Relaxed structures: CsRbCu2SSe

In CsRbCu2SSe, every Cu atom was replaced by Li, Ag or Au. Each began in the structure of CsRbCu2SSe, and the atoms and the lattice relaxed within its symmetry.

CsRbCu2SSe (Amm2), relaxed in HSE06 (VASP):
{"group": "Amm2", "cell": {"a": 5.184, "b": 5.307, "c": 15.065}, "sites": [["Cs", "2b", 0.5, 0, 0.2932], ["Cu", "4c", 0.2514, 0, 0.6373], ["Rb", "2a", 0, 0, 0.9972], ["S", "2b", 0.5, 0, 0.5227], ["Se", "2a", 0, 0, 0.7615]]}

CsRbCu2SSe (Amm2), relaxed in PBEsol (VASP):
{"group": "Amm2", "cell": {"a": 5.041, "b": 5.234, "c": 14.816}, "sites": [["Cs", "2b", 0.5, 0, 0.2906], ["Cu", "4c", 0.2508, 0, 0.637], ["Rb", "2a", 0, 0, 0.0002], ["S", "2b", 0.5, 0, 0.5206], ["Se", "2a", 0, 0, 0.7638]]}

CsRbCu2SSe (Amm2), relaxed in r2SCAN (VASP):
{"group": "Amm2", "cell": {"a": 5.081, "b": 5.308, "c": 14.997}, "sites": [["Cs", "2b", 0.5, 0, 0.2909], ["Cu", "4c", 0.2507, 0, 0.6371], ["Rb", "2a", 0, 0, 0.9996], ["S", "2b", 0.5, 0, 0.5219], ["Se", "2a", 0, 0, 0.7626]]}

CsRbLi2SSe (Amm2), unstable to distortion according to a learned potential, relaxed in PBEsol (VASP):
{"group": "Amm2", "cell": {"a": 5.18, "b": 5.026, "c": 15.691}, "sites": [["Cs", "2b", 0.5, 0, 0.6916], ["Li", "4c", 0.2534, 0, 0.3617], ["Rb", "2a", 0, 0, 0.0204], ["S", "2b", 0.5, 0, 0.4772], ["Se", "2a", 0, 0, 0.2383]]}

CsRbLi2SSe (Amm2), unstable to distortion according to a learned potential, relaxed in r2SCAN (VASP):
{"group": "Amm2", "cell": {"a": 5.254, "b": 5.133, "c": 15.784}, "sites": [["Cs", "2b", 0.5, 0, 0.6923], ["Li", "4c", 0.2535, 0, 0.3617], ["Rb", "2a", 0, 0, 0.0199], ["S", "2b", 0.5, 0, 0.4755], ["Se", "2a", 0, 0, 0.2398]]}

CsRbAg2SSe (Amm2), relaxed in PBEsol (VASP):
{"group": "Amm2", "cell": {"a": 5.48, "b": 5.089, "c": 15.436}, "sites": [["Ag", "4c", 0.2504, 0, 0.3622], ["Cs", "2b", 0.5, 0, 0.7038], ["Rb", "2a", 0, 0, 0.0074], ["S", "2b", 0.5, 0, 0.4856], ["Se", "2a", 0, 0, 0.2297]]}

CsRbAg2SSe (Amm2), relaxed in r2SCAN (VASP):
{"group": "Amm2", "cell": {"a": 5.529, "b": 5.123, "c": 15.698}, "sites": [["Ag", "4c", 0.2503, 0, 0.3621], ["Cs", "2b", 0.5, 0, 0.7031], ["Rb", "2a", 0, 0, 0.0085], ["S", "2b", 0.5, 0, 0.4847], ["Se", "2a", 0, 0, 0.2305]]}

CsRbAu2SSe (Amm2), relaxed in PBEsol (VASP):
{"group": "Amm2", "cell": {"a": 5.639, "b": 5.158, "c": 14.946}, "sites": [["Au", "4c", 0.2498, 0, 0.3629], ["Cs", "2b", 0.5, 0, 0.7126], ["Rb", "2a", 0, 0, 0.9978], ["S", "2b", 0.5, 0, 0.4859], ["Se", "2a", 0, 0, 0.2287]]}

CsRbAu2SSe (Amm2), relaxed in r2SCAN (VASP):
{"group": "Amm2", "cell": {"a": 5.726, "b": 5.188, "c": 15.116}, "sites": [["Au", "4c", 0.2496, 0, 0.3629], ["Cs", "2b", 0.5, 0, 0.7123], ["Rb", "2a", 0, 0, 0.9982], ["S", "2b", 0.5, 0, 0.4844], ["Se", "2a", 0, 0, 0.2302]]}
